Relaxed structures from a DFT study of Ru on C's site in C (Fd-3m)

They can include metastable forms and reference structures, such as a clean host or a free molecule. Learned potentials proposed many of the starting structures, and made any amorphous part.

A periodic cell (C255Ru, charge +1, net moment 1 μB), relaxed in r2SCAN:
256
Lattice="-7.1201 7.1201 7.1201 7.1201 -7.1201 7.1201 7.1201 7.1201 -7.1201" pbc="T T T"
C 6.226 6.23 -6.226
C 7.113 5.344 -5.34
C 5.338 7.12 -5.337
C 9.748 4.486 -4.456
C 7.998 6.24 -4.45
C 6.226 4.451 -4.45
C 4.45 6.231 -4.448
C 4.451 9.788 -4.448
C 3.564 3.561 -3.559
C 7.113 3.561 -3.56
C 10.626 3.604 -3.573
C 5.339 5.341 -3.56
C 8.879 5.358 -3.562
C 3.563 7.125 -3.559
C 3.563 10.675 -3.561
C 2.68 2.673 -2.666
C 6.226 2.669 -2.67
C 9.765 2.67 -2.67
C 4.452 4.451 -2.669
C 8.001 4.453 -2.672
C 2.679 6.24 -2.669
C 6.228 6.231 -2.671
C 4.451 8.012 -2.671
C 3.564 1.781 -1.778
C 7.113 1.779 -1.778
C 1.8 3.569 -1.771
C 5.34 3.557 -1.782
C 8.89 3.561 -1.778
C 3.565 5.344 -1.779
C 7.117 5.339 -1.783
C 1.782 7.125 -1.78
C 5.34 7.12 -1.782
C 3.558 8.901 -1.782
C 10.626 1.766 -1.735
C 2.676 0.892 -0.886
C 6.226 0.89 -0.888
C 9.748 0.883 -0.854
C 0.929 2.676 -0.854
C 4.452 2.67 -0.888
C 8.001 2.668 -0.886
C 11.568 2.665 -0.877
C 6.229 4.443 -0.896
C 9.79 4.448 -0.892
C 2.68 4.456 -0.884
C 0.894 6.239 -0.885
C 4.452 6.23 -0.893
C 2.666 8.013 -0.894
C 4.446 9.792 -0.896
C 2.664 11.575 -0.898
C 0 0.001 0.004
C 3.56 0.004 -0.001
C 7.113 0 0.005
C 10.669 -0.007 0.016
C 1.798 1.782 0.018
C 5.339 1.78 0.002
C 8.879 1.777 0.018
C 0.009 3.566 0.016
C 3.565 3.56 0.005
C 7.117 3.556 -0.001
C 10.678 3.559 0.004
C 1.782 5.343 0.004
C 5.341 5.327 -0.012
C -0.003 7.124 0.002
C 3.558 7.121 -0.003
C 1.759 8.903 -0.017
C 3.549 10.687 -0.015
C 1.775 12.464 -0.003
C 2.664 -0.881 0.886
C 6.226 -0.887 0.89
C 9.784 -0.895 0.899
C 0.891 0.893 0.895
C 4.45 0.892 0.892
C 7.998 0.889 0.901
C 11.566 0.888 0.896
C -0.888 2.672 0.896
C 2.679 2.671 0.901
C 6.228 2.668 0.892
C 9.786 2.667 0.895
C 4.452 4.447 0.89
C 8.014 4.441 0.886
C 0.894 4.454 0.899
C -0.891 6.237 0.897
C 2.669 6.232 0.893
C 6.237 6.201 0.862
C 0.881 8.012 0.887
C 4.448 8.015 0.878
C 2.628 9.796 0.855
C 0.877 11.576 0.885
C 5.348 7.085 1.746
C 3.506 8.914 1.736
C 3.549 -1.765 1.774
C 7.12 -1.777 1.781
C 10.68 -1.782 1.784
C 1.776 0.005 1.781
C 5.338 0.002 1.781
C 8.896 0.001 1.785
C -0.001 1.781 1.783
C 3.563 1.781 1.785
C 7.114 1.779 1.785
C 10.678 1.779 1.783
C -1.78 3.559 1.783
C 1.782 3.559 1.785
C 5.34 3.558 1.781
C 8.902 3.555 1.781
C -0.003 5.341 1.784
C 3.558 5.336 1.781
C 7.129 5.325 1.774
C -1.78 7.122 1.783
C 1.77 7.119 1.779
C -0.007 8.901 1.779
C -1.782 10.678 1.783
C 1.758 10.689 1.771
C 4.273 9.945 2.515
C 6.23 -2.657 2.675
C 9.796 -2.667 2.673
C 4.446 -0.884 2.668
C 8.012 -0.886 2.674
C -0.893 0.892 2.672
C 2.669 0.892 2.671
C 6.227 0.891 2.673
C 9.789 0.891 2.673
C 0.889 2.669 2.673
C 4.451 2.669 2.673
C 8.009 2.668 2.671
C -0.892 4.449 2.672
C 2.666 4.445 2.674
C 6.232 4.444 2.668
C -2.668 6.229 2.67
C 0.881 6.227 2.673
C 4.448 6.217 2.675
C -0.894 8.011 2.671
C 2.645 8.01 2.671
C -2.669 9.789 2.671
C 0.878 9.793 2.667
C 7.172 -3.516 3.574
C 5.339 -1.773 3.561
C 8.918 -1.762 3.563
C -0.006 0.005 3.559
C 3.558 0.003 3.56
C 7.119 0.003 3.561
C -1.781 1.78 3.561
C 1.779 1.78 3.561
C 5.339 1.78 3.561
C 8.899 1.78 3.561
C -0.006 3.555 3.562
C 3.558 3.557 3.561
C 7.119 3.557 3.56
C -1.781 5.339 3.561
C 1.759 5.322 3.563
C 5.339 5.332 3.561
C -3.556 7.119 3.56
C -0.007 7.119 3.561
C 3.506 7.075 3.574
C -1.781 8.9 3.561
C 1.763 8.9 3.561
Ru 5.339 8.9 3.56
C 4.448 -2.657 4.446
C 2.666 -0.886 4.447
C 0.889 0.891 4.448
C 4.451 0.891 4.448
C 8.009 0.892 4.45
C -0.893 2.668 4.449
C 2.669 2.668 4.45
C 6.227 2.669 4.448
C 9.789 2.669 4.448
C -2.67 4.449 4.449
C 8.012 4.445 4.447
C -4.444 6.227 4.448
C 6.23 6.217 4.446
C -2.669 8.011 4.45
C 8.049 -2.634 4.457
C 6.232 -0.884 4.453
C 0.878 4.44 4.451
C 4.446 4.444 4.453
C -0.894 6.229 4.451
C 2.628 6.194 4.457
C 0.878 8.007 4.454
C 6.405 -4.295 4.606
C 4.273 7.855 4.606
C 3.558 -1.777 5.34
C 7.129 -1.765 5.347
C 1.782 0.001 5.336
C 5.34 0.002 5.34
C -0.001 1.779 5.338
C 3.563 1.779 5.336
C 7.114 1.781 5.336
C -1.782 3.559 5.338
C 1.776 3.555 5.34
C 5.338 3.558 5.34
C 8.896 3.559 5.336
C -3.56 5.341 5.337
C -0.007 5.336 5.341
C 3.549 5.325 5.347
C 7.12 5.336 5.34
C -5.332 7.119 5.342
C -1.782 7.122 5.338
C 1.758 7.111 5.35
C 7.172 -5.327 5.385
C 5.348 -3.526 5.375
C 5.33 7.085 5.375
C 6.23 -6.226 6.243
C 0.894 -0.895 6.222
C 4.452 -0.887 6.231
C -0.888 0.888 6.225
C 2.679 0.889 6.22
C 6.228 0.892 6.229
C 0.891 2.667 6.226
C 4.45 2.668 6.229
C 7.998 2.671 6.22
C -0.894 4.45 6.227
C 2.664 4.441 6.235
C 6.226 4.447 6.231
C -2.672 6.237 6.224
C 0.877 6.224 6.236
C 6.237 -2.641 6.26
C 4.44 6.201 6.26
C 5.339 -5.34 7.128
C 1.782 -1.784 7.117
C 5.341 -1.767 7.133
C 0.009 -0.007 7.105
C 3.565 0 7.116
C -1.781 1.78 7.113
C 1.798 1.777 7.103
C 5.339 1.78 7.119
C 0 3.559 7.117
C 3.56 3.556 7.122
C 7.113 3.56 7.116
C 1.775 5.336 7.124
C 5.337 5.327 7.133
C -1.783 5.353 7.108
C 4.452 -2.67 8.014
C 2.68 -0.896 8.005
C 0.929 0.883 7.975
C 4.452 0.89 8.009
C -0.89 2.665 7.998
C 2.676 2.668 8.007
C 6.226 2.67 8.009
C 0.888 4.448 8.013
C 4.448 4.443 8.017
C -2.68 4.479 7.982
C 3.565 -1.784 8.9
C 1.8 -0.009 8.892
C 0.051 1.766 8.856
C 3.564 1.779 8.899
C -1.79 3.595 8.866
C 1.788 3.561 8.899
C -0.716 0.735 9.635
C 2.679 -2.68 9.79
C 0.929 -0.926 9.784
C 2.68 0.887 9.788
C 0.912 2.67 9.791
C 1.798 -1.798 10.678
C 0.051 -0.045 10.667
C 1.794 1.78 10.681
C 0.912 0.89 11.571
C 0.888 -0.888 13.348

A periodic cell (C255Ru), relaxed in r2SCAN:
256
Lattice="-7.1201 7.1201 7.1201 7.1201 -7.1201 7.1201 7.1201 7.1201 -7.1201" pbc="T T T"
C 6.226 6.228 -6.225
C 7.114 5.343 -5.339
C 5.338 7.12 -5.337
C 6.227 4.45 -4.449
C 4.449 6.23 -4.448
C 3.562 3.56 -3.559
C 7.116 3.56 -3.561
C 5.339 5.34 -3.56
C 3.563 7.124 -3.558
C 2.675 2.672 -2.667
C 4.451 4.45 -2.67
C 8.004 4.452 -2.673
C 2.679 6.24 -2.67
C 6.228 6.23 -2.672
C 4.451 8.012 -2.671
C 3.562 1.781 -1.779
C 7.116 1.779 -1.779
C 1.795 3.569 -1.771
C 5.34 3.555 -1.784
C 8.895 3.559 -1.781
C 3.564 5.343 -1.78
C 7.119 5.337 -1.785
C 1.782 7.125 -1.78
C 5.34 7.12 -1.782
C 3.559 8.901 -1.782
C 10.635 1.761 -1.736
C 2.673 0.893 -0.888
C 6.227 0.89 -0.89
C 9.754 0.886 -0.854
C 0.924 2.674 -0.854
C 4.451 2.669 -0.89
C 8.004 2.667 -0.888
C 6.229 4.44 -0.9
C 2.678 4.455 -0.885
C 0.894 6.239 -0.885
C 4.452 6.228 -0.894
C 2.667 8.013 -0.894
C -0.002 0.001 0.004
C 3.559 0.005 -0.003
C 7.114 0 0.004
C 10.67 -0.009 0.017
C 1.796 1.784 0.018
C 5.339 1.78 0
C 8.881 1.776 0.018
C 0.008 3.569 0.017
C 3.564 3.56 0.004
C 7.119 3.555 -0.003
C 1.783 5.344 0.004
C 5.343 5.322 -0.017
C -0.001 7.125 0.004
C 3.56 7.121 -0.003
C 1.761 8.904 -0.017
C 2.664 -0.881 0.886
C 6.226 -0.886 0.888
C 9.784 -0.895 0.9
C 0.891 0.893 0.895
C 4.449 0.892 0.891
C 7.999 0.89 0.9
C 11.566 0.887 0.897
C -0.889 2.672 0.897
C 2.679 2.67 0.9
C 6.228 2.668 0.891
C 9.787 2.667 0.895
C 4.452 4.446 0.888
C 8.014 4.441 0.886
C 0.894 4.455 0.9
C -0.891 6.24 0.9
C 2.672 6.233 0.893
C 6.233 6.195 0.855
C 0.884 8.013 0.888
C 4.451 8.012 0.878
C 2.634 9.794 0.855
C 0.88 11.575 0.886
C 5.358 7.076 1.737
C 3.515 8.919 1.737
C 3.55 -1.763 1.772
C 7.118 -1.777 1.781
C 10.679 -1.783 1.786
C 1.776 0.005 1.781
C 5.338 0.003 1.78
C 8.896 0 1.786
C -0.001 1.781 1.783
C 3.563 1.781 1.785
C 7.114 1.779 1.785
C 10.679 1.779 1.783
C -1.78 3.56 1.783
C 1.782 3.56 1.785
C 5.34 3.557 1.78
C 8.902 3.555 1.781
C -0.001 5.343 1.785
C 3.56 5.336 1.781
C 7.128 5.323 1.772
C -1.78 7.124 1.785
C 1.775 7.121 1.781
C -0.004 8.901 1.78
C -1.782 10.675 1.785
C 1.762 10.689 1.772
C 6.227 -2.658 2.672
C 9.793 -2.668 2.673
C 2.634 -2.635 2.666
C 0.879 -0.88 2.67
C 4.446 -0.884 2.668
C 8.011 -0.886 2.673
C -0.893 0.892 2.672
C 2.669 0.892 2.671
C 6.227 0.891 2.672
C 9.789 0.89 2.672
C -2.669 2.668 2.672
C 0.889 2.669 2.672
C 4.451 2.669 2.672
C 8.009 2.668 2.671
C -0.892 4.45 2.672
C 2.667 4.445 2.673
C 6.231 4.444 2.668
C -2.669 6.23 2.671
C 0.884 6.228 2.673
C 4.451 6.218 2.673
C -0.892 8.012 2.672
C 2.657 8.012 2.672
C -2.67 9.788 2.672
C 0.883 9.792 2.668
C 3.515 -3.516 3.542
C 7.163 -3.516 3.579
C 1.761 -1.762 3.557
C 5.339 -1.773 3.56
C 8.917 -1.763 3.564
C -0.006 0.004 3.559
C 3.559 0.003 3.559
C 7.119 0.003 3.562
C -1.781 1.78 3.56
C 1.779 1.78 3.56
C 5.339 1.78 3.56
C 8.899 1.78 3.56
C -3.557 3.555 3.559
C -0.006 3.555 3.562
C 3.559 3.557 3.562
C 7.119 3.557 3.559
C -1.781 5.34 3.56
C 1.761 5.322 3.564
C 5.339 5.333 3.56
C -3.558 7.12 3.559
C -0.004 7.12 3.562
C 3.515 7.076 3.579
C -1.781 8.9 3.56
C 1.772 8.9 3.56
Ru 5.339 8.9 3.561
C 4.451 -2.658 4.448
C 2.667 -0.886 4.447
C 0.889 0.89 4.448
C 4.451 0.891 4.449
C 8.009 0.892 4.45
C -0.893 2.668 4.449
C 2.669 2.668 4.45
C 6.227 2.669 4.449
C 9.789 2.669 4.448
C -2.671 4.45 4.448
C 8.011 4.445 4.447
C -4.447 6.228 4.447
C -0.893 6.23 4.45
C 6.227 6.218 4.448
C -2.67 8.012 4.449
C -0.892 9.788 4.449
C 2.657 9.788 4.448
C 8.044 -2.635 4.455
C 6.231 -0.884 4.453
C 0.879 4.44 4.45
C 4.446 4.444 4.453
C 2.634 6.195 4.455
C 0.883 8.008 4.453
C 6.385 -4.294 4.607
C 4.293 7.854 4.607
C 3.56 -1.777 5.339
C 7.128 -1.763 5.349
C 1.782 0 5.335
C 5.34 0.003 5.341
C -0.001 1.779 5.338
C 3.563 1.779 5.336
C 7.114 1.781 5.336
C -1.782 3.56 5.338
C 1.776 3.555 5.34
C 5.338 3.557 5.341
C 8.896 3.56 5.335
C -3.561 5.343 5.335
C -0.006 5.337 5.34
C 3.55 5.323 5.349
C 7.118 5.336 5.339
C -5.338 7.121 5.339
C -1.782 7.125 5.336
C 1.762 7.111 5.349
C 7.163 -5.321 5.384
C 5.358 -3.516 5.384
C 5.32 7.076 5.384
C 6.227 -6.228 6.242
C 4.451 -4.452 6.242
C 2.671 -2.673 6.228
C 0.894 -0.895 6.221
C 4.452 -0.886 6.232
C -0.889 0.887 6.224
C 2.679 0.89 6.22
C 6.228 0.892 6.23
C -2.674 2.672 6.224
C 0.891 2.667 6.226
C 4.449 2.668 6.23
C 7.999 2.67 6.221
C 2.664 4.441 6.235
C 6.226 4.445 6.232
C -4.456 4.455 6.221
C -0.894 4.452 6.226
C -2.671 6.24 6.22
C 0.88 6.225 6.235
C 6.233 -2.635 6.266
C 4.445 6.195 6.266
C 5.339 -5.34 7.128
C 3.56 -3.561 7.124
C 1.783 -1.784 7.116
C 5.343 -1.763 7.138
C 0.008 -0.009 7.104
C 3.564 0 7.117
C -1.781 1.78 7.113
C 1.797 1.776 7.103
C 5.339 1.78 7.12
C -3.57 3.569 7.104
C -0.002 3.559 7.117
C 3.559 3.555 7.124
C 7.114 3.56 7.117
C -5.345 5.344 7.116
C 1.775 5.336 7.125
C 5.335 5.322 7.138
C -1.785 5.358 7.103
C 4.452 -2.668 8.015
C 2.678 -0.895 8.006
C 0.924 0.886 7.975
C 4.451 0.89 8.011
C -0.893 2.668 7.998
C 2.673 2.667 8.009
C 6.227 2.669 8.011
C 0.886 4.447 8.013
C 4.449 4.44 8.02
C -2.675 4.485 7.975
C 3.564 -1.783 8.901
C 1.796 -0.009 8.892
C 0.043 1.761 8.857
C 3.562 1.779 8.9
C -1.8 3.604 8.857
C 1.782 3.559 8.901
C -0.735 0.734 9.634
C -2.827 2.826 9.634
C 2.679 -2.68 9.79
C 0.924 -0.925 9.786
C 2.675 0.887 9.788
C 0.901 2.668 9.793
C 1.797 -1.798 10.677
C 0.043 -0.044 10.662
C 1.786 1.78 10.68
C 0.901 0.892 11.568
C 0.886 -0.888 13.348

A periodic cell (C255Ru, charge -1, net moment 1 μB), relaxed in r2SCAN:
256
Lattice="-7.1201 7.1201 7.1201 7.1201 -7.1201 7.1201 7.1201 7.1201 -7.1201" pbc="T T T"
C 6.226 6.228 -6.225
C 7.112 5.345 -5.339
C 5.337 7.12 -5.337
C 6.226 4.45 -4.448
C 4.449 6.23 -4.447
C 3.561 3.56 -3.558
C 7.116 3.56 -3.56
C 5.338 5.34 -3.559
C 3.563 7.124 -3.558
C 2.674 2.671 -2.667
C 4.45 4.449 -2.67
C 8.003 4.454 -2.672
C 2.678 6.238 -2.67
C 6.227 6.231 -2.67
C 4.45 8.012 -2.671
C 3.562 1.782 -1.779
C 7.118 1.779 -1.78
C 1.794 3.566 -1.77
C 5.34 3.556 -1.783
C 8.896 3.558 -1.781
C 3.564 5.342 -1.779
C 7.118 5.337 -1.783
C 1.782 7.124 -1.781
C 5.339 7.12 -1.781
C 3.558 8.901 -1.782
C 10.646 1.756 -1.739
C 2.674 0.893 -0.887
C 6.228 0.892 -0.891
C 9.759 0.887 -0.858
C 0.925 2.67 -0.854
C 4.451 2.67 -0.889
C 8.005 2.668 -0.887
C 6.228 4.441 -0.898
C 2.677 4.453 -0.885
C 0.893 6.237 -0.885
C 4.451 6.228 -0.893
C 2.665 8.012 -0.895
C -0.003 0.001 0.004
C 3.559 0.007 -0.004
C 7.115 0.001 0.003
C 10.673 -0.01 0.016
C 1.798 1.785 0.019
C 5.34 1.781 0.001
C 8.884 1.776 0.017
C 0.008 3.566 0.016
C 3.565 3.56 0.004
C 7.119 3.555 -0.002
C 1.783 5.343 0.005
C 5.343 5.324 -0.015
C -0.002 7.124 0.003
C 3.561 7.121 -0.002
C 1.752 8.904 -0.027
C 2.621 9.792 0.843
C 2.664 -0.878 0.885
C 6.227 -0.884 0.887
C 9.786 -0.895 0.899
C 0.891 0.893 0.895
C 4.45 0.892 0.891
C 8.001 0.891 0.9
C 11.568 0.887 0.896
C -0.888 2.671 0.896
C 2.68 2.669 0.902
C 6.229 2.668 0.891
C 9.788 2.667 0.894
C 4.452 4.446 0.889
C 8.014 4.442 0.887
C 0.893 4.453 0.899
C -0.892 6.238 0.9
C 2.672 6.232 0.893
C 6.232 6.198 0.861
C 0.883 8.012 0.887
C 4.449 8.013 0.883
C 0.877 11.575 0.885
C 5.363 7.079 1.748
C 3.503 8.921 1.724
C 3.548 -1.759 1.77
C 7.118 -1.778 1.782
C 10.679 -1.784 1.786
C 1.774 0.007 1.781
C 5.338 0.003 1.78
C 8.897 0 1.785
C -0.001 1.782 1.783
C 3.564 1.782 1.786
C 7.115 1.779 1.785
C 10.679 1.778 1.783
C -1.78 3.56 1.783
C 1.783 3.56 1.786
C 5.341 3.558 1.781
C 8.903 3.554 1.781
C -0.001 5.342 1.785
C 3.562 5.337 1.783
C 7.128 5.325 1.774
C -1.78 7.124 1.785
C 1.776 7.121 1.782
C -0.004 8.901 1.78
C -1.783 10.675 1.786
C 1.758 10.691 1.77
C 6.226 -2.662 2.671
C 9.793 -2.669 2.674
C 2.621 -2.623 2.669
C 0.874 -0.875 2.672
C 4.446 -0.883 2.668
C 8.011 -0.886 2.673
C -0.894 0.893 2.672
C 2.669 0.892 2.672
C 6.227 0.891 2.672
C 9.79 0.89 2.672
C -2.669 2.668 2.672
C 0.889 2.67 2.673
C 4.451 2.669 2.673
C 8.009 2.668 2.671
C -0.891 4.449 2.672
C 2.668 4.446 2.674
C 6.232 4.445 2.669
C -2.669 6.23 2.671
C 0.885 6.228 2.673
C 4.453 6.219 2.674
C -0.892 8.012 2.672
C 2.661 8.013 2.671
C -2.67 9.788 2.673
C 0.882 9.793 2.668
C 3.503 -3.504 3.54
C 7.16 -3.528 3.585
C 1.752 -1.753 3.556
C 5.338 -1.776 3.56
C 8.915 -1.765 3.565
C -0.009 0.008 3.559
C 3.558 0.003 3.56
C 7.119 0.001 3.561
C -1.782 1.78 3.561
C 1.779 1.781 3.561
C 5.338 1.78 3.56
C 8.899 1.779 3.56
C -3.556 3.555 3.559
C -0.005 3.556 3.562
C 3.559 3.558 3.562
C 7.119 3.557 3.559
C -1.78 5.34 3.56
C 1.764 5.324 3.565
C 5.341 5.334 3.562
C -3.558 7.12 3.559
C -0.002 7.12 3.561
C 3.526 7.079 3.585
C -1.781 8.901 3.56
C 1.775 8.901 3.56
C 4.449 -2.662 4.448
C 2.665 -0.884 4.448
C 0.888 0.892 4.45
C 4.45 0.891 4.449
C 8.008 0.891 4.449
C -0.893 2.669 4.45
C 6.226 2.668 4.447
C 9.789 2.669 4.448
C -2.67 4.45 4.448
C 0.881 4.441 4.45
C 8.011 4.445 4.447
C -4.446 6.228 4.447
C -0.892 6.231 4.449
C -2.669 8.013 4.447
C -0.892 9.789 4.449
C 2.661 9.79 4.448
C 8.041 -2.64 4.454
C 6.231 -0.887 4.452
C 2.67 2.668 4.45
C 4.448 4.445 4.453
C 2.639 6.198 4.454
C 6.229 6.22 4.451
C 0.886 8.008 4.452
C 6.377 -4.332 4.599
C 4.331 7.862 4.599
C 3.561 -1.778 5.339
C 7.127 -1.767 5.348
C 1.782 0.001 5.337
C 5.339 0.001 5.341
C -0.001 1.779 5.339
C 3.563 1.779 5.337
C 7.111 1.781 5.333
C -1.782 3.56 5.338
C 1.776 3.555 5.341
C 5.337 3.557 5.341
C 8.894 3.56 5.333
C -3.561 5.345 5.333
C -0.005 5.337 5.34
C 7.118 5.336 5.339
C -5.337 7.121 5.339
C -1.782 7.128 5.333
C 1.766 7.112 5.348
C 7.159 -5.325 5.381
C 5.363 -3.528 5.381
C 3.553 5.325 5.35
C 5.323 7.08 5.381
C 6.229 -6.231 6.24
C 4.453 -4.454 6.241
C 2.672 -2.673 6.228
C 0.893 -0.894 6.224
C 4.451 -0.886 6.233
C -0.89 0.888 6.228
C 2.678 0.891 6.222
C 6.227 0.891 6.229
C -2.674 2.672 6.224
C 0.891 2.668 6.227
C 4.449 2.668 6.231
C 7.994 2.669 6.215
C 2.665 4.442 6.235
C 6.226 4.445 6.233
C -4.456 4.455 6.219
C -0.894 4.454 6.225
C -2.67 6.245 6.215
C 0.882 6.226 6.235
C 6.232 -2.64 6.262
C 4.449 6.194 6.266
C 5.341 -5.342 7.126
C 3.562 -3.563 7.123
C 1.783 -1.784 7.117
C 5.343 -1.765 7.137
C 0.007 -0.008 7.108
C 3.564 0 7.118
C -1.782 1.781 7.117
C 1.795 1.776 7.105
C 5.338 1.779 7.121
C -3.572 3.571 7.099
C -0.002 3.558 7.118
C 3.559 3.554 7.125
C 7.112 3.56 7.116
C -5.346 5.345 7.116
C 1.776 5.336 7.125
C 5.334 5.321 7.139
C -1.785 5.367 7.094
C 4.452 -2.669 8.014
C 2.677 -0.895 8.007
C 0.921 0.887 7.981
C 4.45 0.89 8.011
C -0.894 2.67 8.003
C 2.673 2.667 8.01
C 6.226 2.669 8.011
C 0.887 4.447 8.014
C 4.449 4.439 8.022
C -2.673 4.497 7.963
C -1.802 3.616 8.844
C 3.565 -1.784 8.901
C 1.794 -0.01 8.894
C 0.04 1.756 8.868
C 3.561 1.778 8.901
C 1.781 3.557 8.903
C -2.908 2.907 9.554
C -0.743 0.742 9.672
C 2.68 -2.681 9.791
C 0.925 -0.926 9.791
C 2.674 0.887 9.789
C 0.899 2.666 9.795
Ru -1.858 1.856 10.604
C 1.798 -1.799 10.676
C 0.039 -0.04 10.665
C 1.785 1.778 10.682
C 0.899 0.889 11.571
C 0.887 -0.888 13.349
